Relaxed surfaces of AlBO3 (P21/c)

Miller indices refer to the conventional cell with roughly a = 8.7 Å, b = 7.9 Å, c = 4.7 Å, beta = 108.3°. A slab's termination, or an adsorbate's site, needn't be the most stable one. Unless it was free, the lattice is the bulk crystal's, which may come from another functional.

A (100) slab (16 Al, 16 B and 48 O atoms), relaxed in r2SCAN:
80
Lattice="4.6993 0 0 0 7.9251 0 0 0 29.5719" pbc="T T F"
O 3.413 5.496 7.031
O 1.064 6.392 7.031
B 0.125 5.357 7.204
B 2.475 6.53 7.204
O 0.617 4.173 7.61
O 2.967 7.715 7.61
O 0.49 1.277 7.662
O 2.84 2.685 7.662
Al 2.067 1.244 8.473
Al 4.417 2.719 8.473
Al 2.133 4.004 8.647
Al 4.483 7.883 8.647
O 3.59 1.251 9.609
O 1.24 2.712 9.609
O 3.664 4.017 9.607
O 1.314 7.871 9.607
O 2.072 5.599 9.671
O 4.421 6.289 9.671
B 3.458 5.288 10.205
B 1.109 6.6 10.205
B 3.622 1.321 11.066
B 1.273 2.642 11.066
O 0.317 1.657 11.549
O 2.667 2.305 11.549
O 3.489 0.03 11.693
O 1.14 3.933 11.693
O 3.442 5.264 11.703
O 1.092 6.624 11.703
Al 0.287 5.143 12.691
Al 2.637 6.745 12.691
Al 0.224 0.295 12.799
Al 2.573 3.668 12.799
O 1.82 0.189 13.668
O 4.17 3.774 13.668
O 1.877 5.232 13.733
O 4.226 6.655 13.733
O 3.9 1.463 13.946
O 1.55 2.5 13.946
B 2.407 1.328 14.329
B 0.057 2.634 14.329
B 1.864 5.291 15.242
B 4.214 6.597 15.242
O 0.372 5.425 15.626
O 2.721 6.462 15.626
O 2.395 1.27 15.839
O 0.045 2.693 15.839
O 2.451 4.151 15.904
O 0.102 7.736 15.904
Al 4.048 4.257 16.773
Al 1.698 7.63 16.773
Al 3.984 1.18 16.881
Al 1.634 2.782 16.881
O 0.83 1.301 17.869
O 3.179 2.662 17.869
O 0.782 3.993 17.879
O 3.132 7.895 17.879
O 3.954 5.62 18.023
O 1.605 6.268 18.023
B 0.649 5.283 18.506
B 2.999 6.605 18.506
B 0.813 1.325 19.367
B 3.163 2.638 19.367
O 2.2 1.636 19.901
O 4.549 2.326 19.901
O 0.608 0.054 19.965
O 2.957 3.908 19.965
O 0.681 5.214 19.963
O 3.031 6.674 19.963
Al 2.138 0.042 20.925
Al 4.488 3.921 20.925
Al 2.204 5.206 21.099
Al 4.554 6.681 21.099
O 3.781 5.24 21.91
O 1.431 6.648 21.91
O 3.654 0.211 21.961
O 1.304 3.752 21.961
B 4.146 1.395 22.368
B 1.797 2.568 22.368
O 0.858 1.533 22.541
O 3.208 2.429 22.541

A (10-1) slab (24 Al, 24 B and 72 O atoms), relaxed in r2SCAN:
120
Lattice="7.9251 0 0 0 8.5073 0 0 0 27.7552" pbc="T T F"
O 6.51 2.677 6.65
O 7.124 6.642 6.813
O 3.483 3.224 6.888
B 5.851 6.473 7.15
O 2.023 6.777 7.058
Al 5.129 3.405 7.244
O 1.427 2.102 7.283
O 4.896 7.398 7.286
B 2.428 2.913 7.643
O 5.512 5.131 7.601
Al 7.727 2.285 7.742
Al 0.546 6.594 7.851
Al 3.382 6.959 8.019
O 6.764 1.252 8.934
O 3.759 1.277 8.958
O 2.373 3.555 8.99
B 5.248 5.039 9.068
O 7.915 3.432 9.18
O 5.146 3.524 9.202
O 1.062 5.553 9.288
O 4.035 5.807 9.307
O 7.898 7.732 9.252
O 2.598 7.785 9.541
B 6.789 8.506 9.473
B 1.162 4.158 9.62
B 2.841 0.627 9.662
O 6.246 5.586 9.888
Al 3.65 2.744 10.05
Al 6.639 2.63 10.193
O 5.75 8.136 10.341
Al 1.09 6.871 10.533
O 2.249 1.457 10.613
Al 4.302 6.775 10.785
O 5.169 1.857 11.193
O 1.345 4.102 11.219
O 7.879 1.8 11.279
B 6.521 5.437 11.263
B 5.253 0.414 11.539
O 3.7 3.904 11.485
B 1.215 1.196 11.623
O 6.569 3.954 11.588
O 2.631 6.132 11.574
O 7.662 6.241 11.646
O 3.969 8.275 11.76
B 2.536 4.648 11.922
O 1.174 8.238 11.864
O 5.371 6.013 12.075
Al 0.196 3.207 12.449
Al 5.052 3.146 12.53
O 6.184 0.159 12.628
O 1.54 1.968 12.86
Al 2.707 7.493 12.882
Al 7.56 7.433 13.002
O 2.419 4.614 13.462
O 3.833 2.329 13.577
O 6.574 2.378 13.563
B 5.212 5.97 13.563
O 0.099 4.41 13.817
B 6.515 0.928 13.869
B 2.552 1.726 13.886
O 5.149 4.49 13.886
O 1.186 6.672 13.869
O 4.062 6.751 13.938
O 2.612 0.276 14.192
O 7.795 0.325 14.178
B 1.249 5.191 14.192
O 6.381 6.547 14.294
Al 3.598 3.728 14.754
O 5.503 0.686 14.895
Al 6.669 3.668 14.873
O 2.222 2.495 15.127
Al 1.09 8.015 15.225
Al 4.158 7.955 15.307
O 1.408 5.149 15.68
B 6.499 6.513 15.834
O 5.137 2.923 15.891
O 0.007 2.886 15.995
B 5.177 1.458 16.132
O 3.699 4.92 16.109
B 1.29 2.24 16.216
O 6.594 5.029 16.181
O 2.606 7.207 16.167
O 7.662 7.257 16.27
O 3.916 0.854 16.477
B 2.559 5.724 16.492
O 5.308 7.059 16.536
O 1.206 0.797 16.563
Al 0.339 4.386 16.97
O 6.211 1.197 17.142
Al 5.052 4.291 17.222
O 1.788 3.026 17.415
Al 2.676 0.024 17.562
Al 7.612 8.418 17.705
O 2.283 5.575 17.867
B 6.804 2.027 18.093
B 5.124 7.004 18.136
O 6.56 3.376 18.214
B 2.827 2.655 18.283
O 0.073 5.354 18.449
O 3.935 3.43 18.503
O 5.024 5.608 18.467
O 1.184 7.637 18.553
O 3.953 7.729 18.575
B 1.286 6.122 18.687
O 2.802 1.402 18.821
O 7.721 1.377 18.797
O 6.335 7.606 18.765
Al 7.344 4.202 19.737
Al 4.509 4.568 19.904
Al 3.764 0.369 20.013
B 6.39 8.248 20.112
O 1.549 6.03 20.154
O 5.389 0.552 20.472
O 0.933 3.763 20.469
Al 1.167 7.757 20.511
B 1.888 4.688 20.606
O 5.985 4.384 20.697
O 3.162 4.52 20.942
O 7.446 7.938 20.867
O 2.547 8.484 21.105

A (22-1) slab (32 Al, 32 B and 96 O atoms), relaxed in r2SCAN:
160
Lattice="10.6075 0 0 -4.741 10.804 0 0 0 24.2825" pbc="T T F"
O -1.48 3.918 6.646
O 7.295 2.379 6.722
B 8.692 2.672 6.831
O 5.828 9.562 6.908
O -2.401 8.083 7.031
O 9.546 1.573 7.166
O 1.484 0.874 7.362
Al -3.076 9.714 7.423
B 6.506 1.587 7.496
O -0.694 6.444 7.58
O 3.01 3.155 7.733
O -1.218 10.325 7.697
O 5.156 1.904 7.785
Al -0.403 4.594 7.85
O 1.389 5.129 7.783
O 4.319 5.535 7.839
B -1.932 7.118 7.818
Al 3.128 1.291 7.933
B 0.365 1.62 7.939
B 4.011 6.874 7.922
O 0.796 8.849 7.856
O 2.792 7.505 8.002
O 7.148 0.483 8.088
O 0.644 3.037 8.07
Al 0.989 6.911 8.08
O 5.21 7.553 8.063
B 5.442 9.126 8.135
Al 4.636 3.713 8.175
B 1.842 3.819 8.352
B -0.443 9.369 8.408
Al 6.122 5.988 8.505
Al 2.38 9.471 8.456
O 6.28 4.217 8.577
Al 8.795 1.081 8.797
O -2.781 6.436 8.764
O 4.204 9.701 8.787
O -3.939 9.32 9.024
O -0.053 1.025 9.208
O 8.663 2.874 9.176
O -1.034 8.53 9.282
O 3.063 1.314 9.693
O -0.57 4.853 9.738
O 2.048 3.886 9.859
O 0.953 6.744 9.883
O 0.517 10.607 9.865
O 4.451 3.434 10.062
B -1.423 3.655 10.195
Al 4.775 1.467 10.31
O 2.261 9.086 10.287
Al 6.248 3.87 10.445
O 5.922 5.867 10.367
B -3.651 9.342 10.448
O 4.262 7.656 10.524
O 8.498 0.614 10.642
O 6.477 2.052 10.559
B 0.013 5.902 10.641
Al 2.508 7.173 10.638
B 3.263 4.125 10.689
O 3.528 5.583 10.724
Al 7.725 6.306 10.717
Al 4.073 9.445 10.744
O -2.426 10.152 10.821
O 7.976 4.389 10.907
O -3.185 8.054 10.899
B 1.116 9.916 10.932
B 2.568 0.755 10.952
Al -0.292 1.078 11.009
Al -1.405 8.607 11.026
O -0.535 2.915 11.085
B 4.746 6.401 11.064
O 5.78 9.931 11.171
O -1.124 6.658 11.262
B 7.374 1.274 11.38
Al 1.129 3.457 11.483
O 1.416 1.441 11.556
O 0.232 9.077 11.7
O 3.813 1.033 11.796
O 0.852 5.364 11.776
O 6.565 0.124 11.894
O 2.885 3.601 11.973
O 5.915 3.885 12.31
O 2.234 7.362 12.388
O 7.947 2.122 12.507
O 4.987 6.453 12.487
O 3.827 9.213 12.583
O 7.384 6.045 12.727
Al 7.671 4.029 12.799
B 1.425 6.212 12.902
O 9.923 0.828 13.02
O -1.721 8.359 13.111
B 4.054 1.085 13.218
O -1.273 4.571 13.197
Al -1.515 6.408 13.273
B 6.232 6.731 13.331
Al 5.464 9.683 13.257
O 0.824 3.097 13.375
B 2.942 8.374 13.35
O -3.363 10.236 13.383
O 6.485 8.138 13.462
Al -0.014 8.845 13.538
Al 6.291 0.313 13.644
Al 1.075 1.18 13.566
B 8.786 1.584 13.642
O 5.272 1.903 13.559
B 5.537 3.361 13.593
O 0.302 6.872 13.64
O 2.322 5.434 13.723
Al 2.552 3.617 13.838
B -2.898 8.948 13.834
O -0.203 10.634 13.758
O 2.878 1.619 13.915
Al 4.024 6.019 13.972
O 1.797 9.204 13.996
B -0.385 3.831 14.087
O 4.349 4.052 14.221
O 7.846 0.742 14.399
O 6.752 3.6 14.424
O 3.542 7.683 14.418
O 9.37 2.634 14.545
O 5.736 6.172 14.589
O 5.093 9.76 15.001
O 0.137 4.612 15.106
O -1.754 6.461 15.075
O -2.61 8.97 15.259
O 0.974 1.05 15.519
Al 0.005 6.405 15.485
O -0.146 8.589 15.496
O 2.52 3.269 15.705
Al 2.678 1.498 15.778
Al 1.679 8.819 15.826
B 6.958 3.667 15.93
B 4.501 8.921 15.875
Al 4.163 3.773 16.108
B -1.383 9.164 16.148
Al 7.81 0.575 16.203
O 8.156 4.449 16.213
O 1.652 7.003 16.194
O -1.152 10.737 16.22
B -2.173 5.866 16.343
Al 5.672 6.195 16.349
O 1.267 10.785 16.28
B 4.789 0.612 16.361
O 4.48 1.951 16.444
Al 9.203 2.892 16.433
O 3.262 9.441 16.427
B 0.124 0.368 16.465
O 7.41 2.357 16.5
O 5.79 4.331 16.55
O 3.643 5.582 16.497
O 5.277 7.965 16.586
O 9.494 1.042 16.703
B 2.294 5.899 16.786
O 7.316 6.612 16.92
Al -3.473 8.576 16.86
O -0.746 5.913 17.117
O -4.148 10.207 17.251
O -1.769 8.728 17.375
B 0.108 4.814 17.452
O -0.328 3.568 17.636
O 1.504 5.107 17.561
